Relaxed surfaces of LiInSSe (Pmc21)

Miller indices refer to the conventional cell with roughly a = 4.0 Å, b = 7.2 Å, c = 6.7 Å. A slab's termination, or an adsorbate's site, needn't be the most stable one. Unless it was free, the lattice is the bulk crystal's, which may come from another functional.

A (010) slab (4 In, 4 Li, 4 S and 4 Se atoms), relaxed in r2SCAN:
16
Lattice="4.1029 0 0 0 6.6568 0 0 0 26.4377" pbc="T T F"
Se 0 4.199 7.05
Li 0 0.016 7.605
S 2.051 0.918 8.44
In 2.051 3.443 8.424
In 2.051 0.07 10.775
S 2.051 4.242 10.783
Li 0 3.531 11.873
Se 0 0.967 12.073
Se 0 4.295 14.364
Li 0 0.202 14.565
S 2.051 0.914 15.655
In 2.051 3.398 15.663
In 2.051 0.114 18.014
S 2.051 4.246 17.998
Li 0 3.344 18.833
Se 0 0.871 19.387

A (010) slab (6 In, 6 Li, 6 S and 6 Se atoms), relaxed in r2SCAN with the first 8 atoms held:
24
Lattice="4.1029 0 0 0 6.6568 0 0 0 33.6578" pbc="T T F"
Se 0 4.262 14.39
Li 0 0.173 14.536
S 2.051 0.886 15.632
In 2.051 3.373 15.698
In 2.051 0.044 17.96
S 2.051 4.214 18.026
Li 0 3.501 19.122
Se 0 0.934 19.268
Se 0 4.173 7.053
Li 0 6.648 7.599
S 2.051 0.893 8.432
In 2.051 3.417 8.428
In 2.051 0.047 10.767
S 2.051 4.22 10.785
Li 0 3.516 11.889
Se 0 0.948 12.063
Se 0 4.276 21.595
Li 0 0.187 21.769
S 2.051 0.892 22.872
In 2.051 3.376 22.89
In 2.051 0.089 25.23
S 2.051 4.221 25.225
Li 0 3.32 26.058
Se 0 0.844 26.605
